Relaxed point defects in LiDyW2O8 (P2/c)

Each is one defect in a periodic cell, named by the atoms that it adds and removes. Nearby atoms may have rearranged, and its site needn't be the most stable one. Unless it was free, the lattice is the bulk crystal's, which may come from another functional.

One interstitial Dy atom (Dy9Li8O64W16, charge +3), loosely relaxed in r2SCAN:
97
Lattice="9.9677 -5.8356 -0.0502 -9.9677 -5.8356 0.0502 -0.7409 -5.8356 -9.9655" pbc="T T T"
W -2.038 -12.586 -9.953
W 0.554 -16.289 -9.793
W -4.423 -10.466 -9.762
W 5.568 -10.418 -9.769
W 0.576 -10.49 -9.744
O -0.313 -6.319 -9.076
O -0.355 -12.251 -9.029
O -5.315 -12.211 -8.999
O 4.734 -12.225 -9.004
O -2.854 -10.97 -8.865
O 7.119 -10.907 -8.925
O 2.313 -7.755 -8.852
O 2.341 -13.587 -8.815
O -7.884 -10.913 -8.849
O 2.078 -10.945 -8.816
O -2.605 -7.73 -8.815
O -2.705 -13.648 -8.715
O -0.204 -15.241 -8.587
O -0.269 -9.469 -8.558
O -5.19 -9.457 -8.516
O 4.751 -9.437 -8.533
Dy 0.546 -7.563 -7.529
Dy 0.608 -13.42 -7.361
Li 8.18 -10.032 -7.377
Dy -4.338 -7.651 -7.372
Dy -4.47 -13.428 -7.343
Li -1.737 -10.215 -7.338
Li -6.735 -10.126 -7.34
Li 3.231 -10.095 -7.28
O -3.436 -9.565 -6.278
O 6.491 -9.509 -6.282
O -0.54 -11.441 -6.168
O -8.402 -9.553 -6.248
O 1.421 -9.525 -6.178
O -5.567 -11.41 -6.084
O 4.395 -11.285 -6.075
O -0.583 -5.493 -6.115
O -1.012 -14.075 -5.972
O 3.898 -8.215 -5.994
O -0.971 -8.137 -5.957
O -3.145 -12.396 -5.917
O 1.867 -12.361 -5.911
O -5.959 -8.141 -5.934
O 1.773 -6.61 -5.901
O -3.172 -6.508 -5.91
W 0.856 -10.817 -5.074
W -4.072 -10.723 -5.099
W 5.849 -10.653 -5.097
W 0.885 -4.877 -5.15
W -1.621 -12.88 -4.788
Li 0.863 -8.18 -4.821
W -1.701 -6.967 -4.8
W 3.438 -6.959 -4.811
W -6.544 -6.981 -4.704
O -2.5 -11.112 -4.056
O 2.462 -11.12 -4.008
O 2.455 -5.329 -3.988
O -2.484 -5.24 -4.003
O -0.113 -12.311 -3.858
O -0.075 -6.569 -3.883
O 4.921 -6.54 -3.861
O 0.19 -3.875 -3.856
O -4.805 -9.702 -3.846
O 0.195 -9.655 -3.805
O 5.163 -9.591 -3.843
O -5.048 -6.444 -3.775
O 2.558 -8.066 -3.625
O 7.618 -8.08 -3.598
O -2.379 -8.049 -3.576
O -7.315 -8.052 -3.51
Dy -1.603 -9.974 -2.398
Dy 3.477 -9.972 -2.424
Li 6.109 -7.461 -2.384
Dy -1.486 -4.079 -2.373
Dy 3.488 -4.05 -2.393
Li -8.849 -7.331 -2.316
Li -3.876 -7.311 -2.308
Dy 1.073 -7.26 -2.134
O -5.579 -7.942 -1.257
O 4.4 -7.944 -1.265
O -0.585 -2.113 -1.294
O -0.75 -8.015 -1.179
O 7.341 -6.054 -1.227
O 1.817 -9.194 -1.083
O -2.629 -6.067 -1.126
O -7.573 -6.024 -1.148
O 2.488 -6.002 -1.134
O -0.083 -5.331 -1.1
O -0.204 -10.949 -1.012
O -3.15 -9.22 -0.975
O -3.118 -3.412 -0.976
O 1.837 -3.443 -0.983
O -5.171 -5.117 -0.938
O 4.792 -5.101 -0.927
W -1.197 -0.887 -0.165
W -6.167 -6.741 -0.1
W 3.917 -6.748 -0.056

One interstitial W atom (Dy8Li8O64W17, charge +6), loosely relaxed in r2SCAN:
97
Lattice="9.9677 -5.8356 -0.0502 -9.9677 -5.8356 0.0502 -0.7409 -5.8356 -9.9655" pbc="T T T"
W 0.265 -16.518 -9.925
W -4.184 -10.796 -9.911
W 0.448 -10.505 -9.862
W 5.624 -10.546 -9.763
W -6.962 -9.406 -9.531
O -0.277 -12.359 -9.152
O -5.313 -12.263 -9.119
O -0.352 -6.447 -9.065
O 4.591 -12.2 -9.032
O -2.648 -13.69 -8.902
O 2.034 -11.137 -8.924
O 7.133 -11.069 -8.888
O -2.71 -7.984 -8.876
O 2.345 -7.846 -8.87
O 2.368 -13.743 -8.758
O -2.875 -10.939 -8.751
O -0.255 -15.343 -8.725
O -7.852 -10.795 -8.736
O -5.327 -9.524 -8.686
O -0.233 -9.476 -8.62
O 4.791 -9.485 -8.621
Dy -4.421 -13.443 -7.385
Dy 0.627 -7.648 -7.367
Dy -4.331 -7.549 -7.354
Dy 0.49 -13.437 -7.342
Li -1.753 -10.05 -7.28
Li 3.264 -10.087 -7.296
Li 8.194 -10.111 -7.322
Li -6.643 -9.93 -6.556
O 1.492 -9.573 -6.401
O 6.487 -9.518 -6.417
O -0.569 -11.456 -6.281
O -8.487 -9.498 -6.289
O -3.487 -9.543 -6.344
O -5.519 -11.395 -6.152
O 4.435 -11.353 -6.197
O -0.577 -5.498 -6.176
O 1.877 -12.362 -6.053
O 3.913 -8.184 -6.055
O -1.11 -14.115 -6.042
O -3.146 -12.377 -5.975
O -5.958 -8.177 -5.99
O -1.063 -8.154 -6.028
O -3.135 -6.458 -5.956
O 1.836 -6.496 -5.974
W -4.07 -10.727 -5.156
W 0.82 -10.736 -5.234
W 5.876 -10.641 -5.2
W 0.86 -4.852 -5.167
W -1.628 -12.874 -4.842
W 3.373 -6.985 -4.835
W -6.6 -6.936 -4.838
W -1.609 -6.931 -4.833
O -2.492 -11.136 -4.096
O 2.367 -11.124 -4.129
O -2.53 -5.21 -4.065
O 2.492 -5.227 -4.134
O -0.082 -12.35 -3.998
O 0.124 -9.662 -4
O 5.244 -9.484 -3.975
O -4.714 -9.627 -3.884
O -0.112 -6.397 -3.89
O 4.868 -6.448 -3.899
O 0.262 -3.755 -3.879
O -5.189 -6.266 -3.793
O -7.315 -8.008 -3.611
O -2.392 -7.958 -3.6
O 2.624 -8.049 -3.602
O 7.613 -8.046 -3.623
Dy 3.517 -9.966 -2.787
Dy -1.614 -9.816 -2.622
Li -8.981 -7.482 -2.578
Li -4.017 -7.406 -2.645
Li 6.083 -7.386 -2.586
Li 1.078 -7.289 -2.615
Dy -1.462 -4.036 -2.557
Dy 3.489 -4.012 -2.625
O -0.466 -8.079 -1.376
O -5.553 -7.98 -1.359
O 2.328 -6.179 -1.296
O -0.577 -2.144 -1.333
O -0.362 -10.948 -1.103
O 7.188 -6.31 -1.118
O -2.67 -6.236 -1.129
O 4.732 -5.13 -1.061
O 1.895 -3.541 -1.053
O -3.069 -9.408 -0.999
O 4.286 -8.089 -1.007
O -7.724 -6.225 -0.974
O -0.323 -5.158 -0.96
O -3.11 -3.601 -1.032
O 2.167 -9.503 -0.902
O -5.42 -4.948 -0.849
W -6.198 -6.882 -0.153
W -1.081 -6.942 -0.191
W 3.742 -6.429 -0.19
W -1.316 -1.075 -0.141

One interstitial W atom (Dy8Li8O64W17, charge +5, atomic moments summing to 1 μB), loosely relaxed in r2SCAN:
97
Lattice="9.9677 -5.8356 -0.0502 -9.9677 -5.8356 0.0502 -0.7409 -5.8356 -9.9655" pbc="T T T"
W 0.445 -10.5 -9.855
W 0.348 -16.539 -9.82
W -4.262 -10.677 -9.819
W 5.62 -10.519 -9.771
W -7.126 -9.426 -9.596
O -0.306 -12.326 -9.154
O -5.304 -12.264 -9.128
O 4.59 -12.171 -9.037
O -0.392 -6.479 -9.04
O -2.643 -13.659 -8.883
O 2.025 -11.136 -8.932
O 7.11 -11.045 -8.883
O -2.729 -7.942 -8.9
O 2.358 -7.902 -8.868
O 2.344 -13.723 -8.79
O -0.212 -15.341 -8.658
O -7.811 -10.963 -8.732
O -2.899 -10.898 -8.734
O -5.393 -9.525 -8.682
O -0.238 -9.473 -8.609
O 4.789 -9.456 -8.626
Dy -4.406 -13.426 -7.393
Dy 0.477 -13.407 -7.359
Dy -4.348 -7.561 -7.39
Dy 0.628 -7.643 -7.376
Li 3.271 -10.071 -7.324
Li 8.216 -10.117 -7.344
Li -1.742 -10.044 -7.274
Li -6.616 -9.933 -6.643
O 1.505 -9.574 -6.397
O 6.509 -9.534 -6.437
O -0.565 -11.445 -6.27
O -8.474 -9.499 -6.291
O -3.489 -9.536 -6.335
O 4.434 -11.352 -6.209
O -0.563 -5.514 -6.185
O -5.507 -11.393 -6.147
O 3.935 -8.18 -6.053
O -1.093 -14.099 -6.023
O -3.139 -12.37 -5.961
O 1.868 -12.368 -6.045
O -5.967 -8.181 -6
O -1.052 -8.174 -6.039
O -3.14 -6.5 -5.961
O 1.849 -6.502 -5.979
W 0.832 -10.733 -5.229
W 5.897 -10.672 -5.236
W 0.865 -4.856 -5.176
W -4.067 -10.711 -5.136
W -1.628 -12.863 -4.828
W -6.602 -6.955 -4.835
W -1.602 -6.971 -4.822
W 3.387 -6.976 -4.84
O -2.49 -11.112 -4.082
O 2.384 -11.128 -4.133
O -2.51 -5.248 -4.084
O 2.493 -5.23 -4.134
O -0.089 -12.33 -3.97
O 0.145 -9.656 -3.992
O 5.288 -9.517 -3.996
O -4.751 -9.616 -3.891
O -0.095 -6.441 -3.904
O 4.881 -6.442 -3.893
O 0.228 -3.789 -3.886
O -5.18 -6.3 -3.809
O -7.334 -8.02 -3.615
O -2.365 -8.012 -3.596
O 2.649 -8.048 -3.609
O 7.605 -8.038 -3.618
Dy 3.556 -9.972 -2.812
Dy -1.542 -9.879 -2.55
Li -3.99 -7.435 -2.601
Li 1.088 -7.308 -2.6
Dy 3.465 -4.019 -2.603
Li -8.979 -7.472 -2.538
Li 6.094 -7.352 -2.55
Dy -1.508 -4.058 -2.539
O -5.55 -7.984 -1.361
O -0.503 -8.045 -1.379
O -0.596 -2.162 -1.355
O 2.34 -6.143 -1.313
O 7.21 -6.252 -1.157
O -2.691 -6.178 -1.095
O 4.742 -5.119 -1.07
O 1.876 -3.524 -1.053
O -0.331 -10.992 -1.024
O 2.13 -9.506 -1.013
O -3.06 -9.376 -1.004
O 4.294 -8.063 -1.024
O -7.728 -6.269 -0.971
O -0.321 -5.139 -0.971
O -3.135 -3.575 -1.034
O -5.454 -4.949 -0.858
W -1.135 -6.899 -0.209
W 3.756 -6.442 -0.209
W -1.297 -1.053 -0.177
W -6.2 -6.9 -0.139

O in place of one Li atom (Dy8Li7O65W16, charge +1), loosely relaxed in r2SCAN:
96
Lattice="9.9677 -5.8356 -0.0502 -9.9677 -5.8356 0.0502 -0.7409 -5.8356 -9.9655" pbc="T T T"
W 5.359 -10.507 -9.896
W 0.52 -16.351 -9.806
W -4.477 -10.473 -9.793
W 0.532 -10.5 -9.798
O -5.36 -12.201 -9.056
O 4.512 -12.247 -9.086
O -0.329 -6.437 -9.053
O -0.399 -12.216 -9.045
O 2.207 -13.736 -8.902
O -2.735 -13.596 -8.922
O -7.913 -11.001 -8.876
O -2.96 -10.971 -8.888
O 2.05 -11.045 -8.896
O 2.327 -7.814 -8.909
O -2.581 -7.895 -8.791
O -0.201 -15.244 -8.661
O 4.716 -9.389 -8.683
O -5.236 -9.416 -8.582
O -0.197 -9.437 -8.577
O 6.704 -11.159 -8.471
O 7.331 -10.161 -7.611
Li 3.207 -10.137 -7.454
Dy -4.368 -7.56 -7.455
Dy 0.482 -13.473 -7.432
Dy -4.381 -13.318 -7.427
Li -6.766 -10.15 -7.378
Li -1.764 -10.029 -7.376
Dy 0.635 -7.581 -7.413
O 6.432 -9.677 -6.538
O 1.59 -9.548 -6.366
O -8.471 -9.549 -6.296
O -3.459 -9.509 -6.299
O 4.439 -11.458 -6.245
O -5.49 -11.357 -6.155
O -0.471 -5.685 -6.17
O -0.549 -11.309 -6.134
O 1.82 -12.395 -5.991
O -0.982 -8.282 -6.009
O -6.014 -8.213 -6.028
O 4.062 -8.173 -6.022
O 1.939 -6.527 -6.001
O -1.009 -13.958 -5.892
O -3.115 -12.336 -5.895
O -3.104 -6.592 -5.935
W 0.913 -10.672 -5.173
W 0.899 -4.91 -5.178
W 5.838 -10.917 -5.091
W -4.08 -10.666 -5.11
W -6.626 -7.013 -4.869
W -1.525 -7.051 -4.831
W 3.442 -6.977 -4.833
W -1.599 -12.761 -4.719
O 2.53 -11.086 -4.138
O -2.483 -5.28 -4.085
O 2.501 -5.251 -4.102
O -2.499 -11.016 -3.998
O 5.24 -9.647 -4.011
O -4.826 -9.605 -3.883
O 0.284 -9.57 -3.916
O -5.041 -6.46 -3.911
O -0.039 -6.549 -3.88
O 4.926 -6.43 -3.884
O 0.151 -3.889 -3.917
O -0.079 -12.202 -3.815
O -7.346 -8.022 -3.597
O -2.339 -8.035 -3.583
O 2.679 -8.033 -3.621
O 7.615 -7.981 -3.548
Dy 3.448 -9.896 -2.494
Dy -1.376 -9.844 -2.47
Dy 3.418 -4.046 -2.522
Li -3.86 -7.377 -2.377
Li 1.118 -7.369 -2.43
Li 6.045 -7.419 -2.381
Li -8.853 -7.293 -2.391
Dy -1.548 -4.091 -2.445
O 4.348 -7.966 -1.351
O -5.537 -7.967 -1.33
O -0.583 -7.932 -1.347
O -0.567 -2.178 -1.35
O -7.657 -6.176 -1.187
O 2.264 -6.162 -1.194
O -2.649 -6.08 -1.239
O 1.792 -9.385 -1.146
O -3.053 -9.405 -1.002
O -5.253 -5.132 -1.004
O -0.264 -5.094 -0.978
O 4.657 -5.108 -1.024
O 1.871 -3.484 -1.043
O -3.166 -3.442 -1.048
O -0.349 -11.008 -0.911
O 7.255 -6.182 -0.91
W -6.21 -6.787 -0.177
W 3.665 -6.84 -0.153
W -1.229 -6.743 -0.191
W -1.15 -1.053 -0.13

O in place of one Li atom (Dy8Li7O65W16, charge +3, atomic moments summing to 1.7 μB), loosely relaxed in r2SCAN:
96
Lattice="9.9677 -5.8356 -0.0502 -9.9677 -5.8356 0.0502 -0.7409 -5.8356 -9.9655" pbc="T T T"
W 5.362 -10.469 -9.956
W 0.573 -16.317 -9.808
W -4.457 -10.477 -9.839
W 0.532 -10.502 -9.812
O -5.349 -12.203 -9.097
O -0.393 -12.224 -9.074
O 4.59 -12.204 -9.099
O -0.265 -6.428 -9.024
O 2.255 -13.693 -8.857
O -2.7 -13.626 -8.917
O -7.857 -10.974 -8.898
O -2.954 -10.983 -8.907
O 2.061 -11.013 -8.901
O 2.342 -7.803 -8.921
O -2.619 -7.755 -8.777
O 4.787 -9.399 -8.662
O -0.193 -15.272 -8.63
O -5.249 -9.453 -8.608
O -0.225 -9.451 -8.593
O 6.971 -10.919 -8.431
Dy 0.443 -13.463 -7.458
Dy -4.387 -13.283 -7.461
Dy -4.461 -7.658 -7.481
Li -6.737 -10.241 -7.405
Li -1.78 -10.111 -7.388
Li 3.235 -10.104 -7.421
O 7.434 -10.122 -7.434
Dy 0.684 -7.669 -7.417
O 6.483 -9.689 -6.548
O -8.477 -9.564 -6.311
O 1.552 -9.561 -6.345
O -3.506 -9.54 -6.303
O -5.501 -11.408 -6.168
O 4.394 -11.427 -6.192
O -0.57 -11.327 -6.136
O -1.077 -8.323 -6.107
O 4.073 -8.235 -6.058
O -0.48 -5.725 -6.071
O 1.771 -12.413 -5.992
O -6.052 -8.218 -5.991
O -3.194 -6.616 -5.976
O 1.947 -6.531 -6.004
O -0.992 -13.992 -5.883
O -3.104 -12.359 -5.912
W -4.097 -10.7 -5.097
W 0.854 -10.663 -5.134
W 1.002 -4.878 -5.118
W -1.687 -7.13 -4.951
W -6.713 -6.992 -4.901
W 3.46 -7.033 -4.882
W -4.234 -5.143 -4.884
W -1.605 -12.78 -4.738
O 2.49 -11.07 -4.136
O -0.098 -6.523 -4.094
O -2.519 -5.297 -4.11
O 2.547 -5.242 -4.104
O -2.52 -11.038 -4.001
O 5.22 -9.593 -3.968
O -4.848 -9.635 -3.884
O 0.2 -9.545 -3.916
O 4.941 -6.492 -3.932
O 0.226 -3.873 -3.881
O -0.092 -12.193 -3.82
O -5.066 -6.447 -3.837
O -2.353 -8.074 -3.611
O -7.383 -7.987 -3.596
O 2.672 -8.047 -3.643
O 7.626 -8.005 -3.561
Li 5.926 -7.665 -2.57
Dy 3.405 -9.906 -2.464
Dy -1.541 -4.086 -2.457
Dy 3.394 -3.985 -2.507
Dy -1.436 -9.903 -2.43
Li -8.874 -7.255 -2.373
Li 1.241 -7.558 -2.223
Li -3.819 -7.452 -2.244
O -5.573 -7.948 -1.356
O -0.605 -7.934 -1.382
O 4.344 -7.943 -1.329
O -0.585 -2.153 -1.33
O -7.632 -6.095 -1.204
O -2.653 -6.076 -1.24
O 2.29 -6.15 -1.177
O -3.141 -9.286 -1.055
O 1.812 -9.279 -1.101
O -3.147 -3.419 -1.065
O -5.218 -5.13 -1.046
O -0.253 -5.115 -1.011
O 4.646 -5.032 -1.021
O 1.838 -3.458 -1.041
O -0.237 -11.002 -0.935
O 7.366 -5.977 -0.836
W -6.201 -6.765 -0.186
W -1.227 -6.754 -0.201
W 3.694 -6.807 -0.124
W -1.066 -1.001 -0.099

O in place of one Li atom (Dy8Li7O65W16, charge -1), loosely relaxed in r2SCAN:
96
Lattice="9.9677 -5.8356 -0.0502 -9.9677 -5.8356 0.0502 -0.7409 -5.8356 -9.9655" pbc="T T T"
W 5.431 -10.56 -9.982
W 0.57 -16.39 -9.821
W -4.421 -10.591 -9.775
W 0.548 -10.604 -9.742
O 4.652 -12.294 -9.151
O 7.065 -11.114 -9.062
O -0.353 -6.463 -9.117
O -5.354 -12.315 -8.99
O -0.37 -12.299 -8.989
O -2.619 -7.939 -9.043
O -2.619 -13.809 -8.921
O 2.402 -13.819 -8.881
O 2.29 -7.918 -8.878
O -2.942 -11.158 -8.814
O -7.905 -11.115 -8.823
O 2.067 -11.138 -8.834
O -0.115 -15.277 -8.656
O 4.83 -9.523 -8.676
O -5.146 -9.49 -8.588
O -0.193 -9.495 -8.562
O 6.918 -11.537 -7.679
Dy -4.233 -13.467 -7.451
Dy 0.686 -13.506 -7.453
Li -6.753 -10.12 -7.452
Li -1.802 -10.197 -7.435
Li 3.194 -10.124 -7.42
Dy -4.211 -7.575 -7.44
Dy 0.56 -7.546 -7.423
O 1.543 -9.455 -6.364
O -8.366 -9.553 -6.323
O -3.422 -9.509 -6.346
O 6.5 -9.334 -6.204
O -5.606 -11.193 -6.104
O -0.659 -11.137 -6.105
O 4.034 -8.036 -6.091
O -0.521 -5.523 -6.129
O -0.928 -13.799 -5.983
O 4.333 -11.095 -6.047
O -1.088 -8.054 -6.012
O -5.962 -7.914 -6.022
O -3.176 -12.283 -5.928
O 1.76 -12.263 -5.949
O 1.841 -6.526 -5.944
O -3.362 -6.602 -5.598
W 0.831 -10.57 -5.177
W 0.893 -4.85 -5.187
W -4.137 -10.605 -5.144
W 5.878 -10.577 -5.15
W -1.635 -12.7 -4.781
W 3.402 -6.941 -4.828
W -6.629 -6.838 -4.764
W -1.64 -6.914 -4.728
O -2.571 -11.004 -4.036
O 2.368 -11.021 -4.037
O 2.462 -5.255 -4.046
O -2.456 -5.151 -4.034
O 0.24 -3.716 -3.964
O -4.804 -9.489 -3.91
O 0.212 -9.445 -3.928
O 4.898 -6.357 -3.904
O -0.172 -12.079 -3.816
O 5.274 -9.518 -3.82
O -0.13 -6.356 -3.786
O -5.234 -6.276 -3.692
O 2.713 -8.06 -3.634
O -7.371 -7.988 -3.606
O 7.661 -7.996 -3.638
O -2.297 -8.021 -3.504
Li 6.011 -7.539 -2.609
Dy 3.459 -3.994 -2.552
Dy 3.565 -10.004 -2.501
Dy -1.428 -9.932 -2.497
Li 1.104 -7.412 -2.467
Li -8.88 -7.168 -2.487
Dy -1.366 -4.073 -2.479
Li -3.914 -7.392 -2.401
O -0.482 -2.14 -1.469
O -0.508 -8.014 -1.351
O 4.448 -8.019 -1.386
O -5.548 -8.019 -1.287
O 7.344 -6.148 -1.299
O -7.614 -6.226 -1.156
O -3.135 -9.385 -1.13
O 1.942 -9.417 -1.094
O -2.674 -6.287 -1.138
O 2.267 -6.322 -1.115
O -3.046 -3.634 -1.051
O -0.218 -10.997 -1.018
O 4.631 -5.159 -1.045
O 1.893 -3.641 -1.028
O -5.234 -5.201 -0.903
O -0.27 -5.186 -0.92
W -1.163 -1.007 -0.275
W -1.198 -6.875 -0.178
W 3.764 -6.905 -0.188
W -6.206 -6.861 -0.1

O in place of one Li atom (Dy8Li7O65W16, charge -3), loosely relaxed in r2SCAN:
96
Lattice="9.9677 -5.8356 -0.0502 -9.9677 -5.8356 0.0502 -0.7409 -5.8356 -9.9655" pbc="T T T"
W 0.504 -16.553 -9.818
O -3.462 -13.646 -9.771
W 5.525 -10.764 -9.824
W -4.481 -10.572 -9.834
W 0.553 -10.504 -9.845
O -0.137 -12.189 -9.164
O 4.474 -12.392 -9.031
O 2.142 -10.984 -9.016
O -0.37 -6.556 -9.018
O 2.118 -13.713 -8.911
O -5.418 -12.23 -8.924
O 6.887 -11.448 -8.776
O -7.943 -11.17 -8.806
O -2.981 -11.072 -8.811
O -2.527 -8.175 -8.778
O 2.363 -7.988 -8.815
O -0.142 -15.405 -8.672
O 4.85 -9.587 -8.661
O -5.185 -9.498 -8.561
O -0.143 -9.437 -8.598
O -1.835 -13.325 -8.119
Dy -3.969 -13.537 -7.619
Li 3.226 -10.093 -7.585
Dy 0.295 -13.544 -7.463
Li -1.837 -9.962 -7.49
Dy -4.275 -7.617 -7.497
Li -6.771 -10.126 -7.386
Dy 0.63 -7.593 -7.384
O 1.617 -9.554 -6.41
O 6.533 -9.544 -6.368
O -8.484 -9.541 -6.258
O -3.441 -9.478 -6.27
O 4.367 -11.231 -6.181
O -0.648 -11.185 -6.096
O -5.994 -8.045 -6.092
O 4.235 -7.912 -6.089
O -0.505 -5.619 -6.145
O 1.706 -12.381 -5.963
O -5.642 -11.066 -5.962
O -1.053 -8.171 -6.036
O 1.905 -6.522 -5.956
O -3.212 -6.574 -5.882
O -3.223 -12.273 -5.775
O -0.944 -13.857 -5.669
W 0.877 -10.654 -5.219
W 5.873 -10.702 -5.234
W 0.858 -4.878 -5.127
W -4.12 -10.568 -5.046
W 3.462 -6.902 -4.856
W -6.661 -6.976 -4.82
W -1.595 -6.976 -4.789
W -1.691 -12.67 -4.6
O 2.45 -11.102 -4.096
O -2.468 -5.264 -4.094
O 0.354 -9.449 -3.99
O 2.421 -5.251 -4.037
O -2.548 -10.919 -3.902
O 5.259 -9.637 -3.912
O -0.072 -6.521 -3.862
O -5.168 -6.442 -3.86
O 0.091 -3.874 -3.875
O -4.755 -9.417 -3.797
O 4.845 -6.251 -3.777
O -0.199 -12.01 -3.702
O 2.769 -8.067 -3.694
O -7.342 -8.11 -3.633
O -2.302 -8.044 -3.548
O 7.554 -7.945 -3.471
Li -4.099 -7.695 -2.672
Dy 3.523 -9.965 -2.537
Dy -1.196 -9.839 -2.461
Dy 3.539 -4.203 -2.472
Li 1.066 -7.281 -2.403
Dy -1.629 -4.14 -2.371
Li 5.999 -7.521 -2.314
Li -8.761 -7.703 -2.184
O 4.269 -8.078 -1.337
O 2.332 -6.157 -1.295
O -0.565 -2.276 -1.312
O 1.764 -9.624 -1.202
O -5.497 -8.077 -1.244
O -0.504 -7.924 -1.244
O -2.605 -5.845 -1.209
O 1.875 -3.521 -1.185
O -2.953 -9.809 -1.099
O -7.677 -6.399 -1.062
O 7.178 -6.575 -1.047
O 4.746 -5.301 -1.012
O -0.264 -5.134 -0.955
O -3.309 -3.424 -1.036
O -0.405 -11.156 -0.885
O -5.316 -5.225 -0.937
W 3.651 -6.875 -0.171
W -6.179 -6.924 -0.06
W -1.258 -1.18 -0.098
W -1.248 -6.815 -0.005

O in place of one Li atom (Dy8Li7O65W16, charge +2, atomic moments summing to 0.9 μB), loosely relaxed in r2SCAN:
96
Lattice="9.9677 -5.8356 -0.0502 -9.9677 -5.8356 0.0502 -0.7409 -5.8356 -9.9655" pbc="T T T"
W 5.354 -10.49 -9.951
W 0.564 -16.331 -9.837
W -4.464 -10.474 -9.818
W 0.53 -10.511 -9.792
O -5.362 -12.2 -9.088
O 4.573 -12.221 -9.098
O -0.269 -6.444 -9.081
O -0.386 -12.227 -9.042
O 2.242 -13.722 -8.885
O -2.704 -13.627 -8.881
O -7.877 -10.982 -8.904
O -2.968 -10.989 -8.876
O 2.067 -11.03 -8.896
O 2.332 -7.809 -8.926
O -2.588 -7.785 -8.782
O -0.205 -15.275 -8.668
O 4.794 -9.409 -8.655
O -0.216 -9.452 -8.575
O -5.232 -9.427 -8.596
O 6.919 -10.987 -8.414
Dy 0.456 -13.519 -7.456
O 7.409 -10.101 -7.493
Dy -4.395 -13.263 -7.447
Li -6.765 -10.194 -7.39
Li 3.227 -10.081 -7.435
Dy -4.395 -7.613 -7.446
Dy 0.634 -7.619 -7.422
Li -1.762 -10.057 -7.336
O 6.513 -9.7 -6.544
O 1.568 -9.557 -6.357
O -8.479 -9.575 -6.319
O -3.485 -9.516 -6.288
O 4.423 -11.459 -6.218
O -5.503 -11.366 -6.163
O -0.506 -5.684 -6.173
O -0.583 -11.29 -6.114
O 4.068 -8.188 -6.055
O 1.766 -12.416 -5.997
O -0.995 -8.295 -6.028
O -6.045 -8.218 -6.016
O 1.928 -6.544 -6.026
O -1.015 -13.961 -5.897
O -3.122 -12.337 -5.893
O -3.128 -6.604 -5.938
W 0.872 -10.658 -5.151
W 0.892 -4.928 -5.193
W -4.102 -10.673 -5.091
W -6.712 -7.012 -4.905
W 3.436 -6.994 -4.866
W -4.198 -5.212 -4.906
W -1.528 -7.065 -4.845
W -1.609 -12.763 -4.728
O 2.518 -11.084 -4.154
O -2.485 -5.299 -4.075
O 2.491 -5.274 -4.123
O -2.527 -11.028 -3.984
O 5.253 -9.637 -4.008
O -4.861 -9.614 -3.876
O 0.26 -9.556 -3.896
O -0.042 -6.564 -3.897
O 4.919 -6.451 -3.911
O 0.176 -3.894 -3.924
O -0.088 -12.196 -3.82
O -5.067 -6.483 -3.845
O -2.341 -8.05 -3.594
O -7.39 -8.012 -3.609
O 2.68 -8.049 -3.648
O 7.626 -7.995 -3.556
Dy -1.415 -9.855 -2.459
Dy 3.435 -9.891 -2.494
Li 5.962 -7.585 -2.529
Dy -1.519 -4.094 -2.455
Dy 3.351 -4.041 -2.541
Li 1.124 -7.388 -2.422
Li -8.872 -7.257 -2.39
Li -3.81 -7.496 -2.269
O -5.574 -7.962 -1.354
O -0.582 -2.16 -1.356
O -0.601 -7.946 -1.331
O 4.357 -7.936 -1.346
O 2.284 -6.154 -1.183
O -7.644 -6.127 -1.215
O -2.657 -6.099 -1.211
O 1.82 -9.319 -1.134
O -3.137 -3.435 -1.054
O -3.117 -9.32 -1.038
O -5.231 -5.121 -1.031
O -0.263 -5.117 -0.974
O 4.635 -5.03 -1.022
O 1.837 -3.481 -1.037
O -0.28 -11.002 -0.949
O 7.319 -6.036 -0.843
W -6.209 -6.775 -0.193
W -1.23 -6.758 -0.17
W 3.685 -6.82 -0.133
W -1.085 -1.013 -0.127
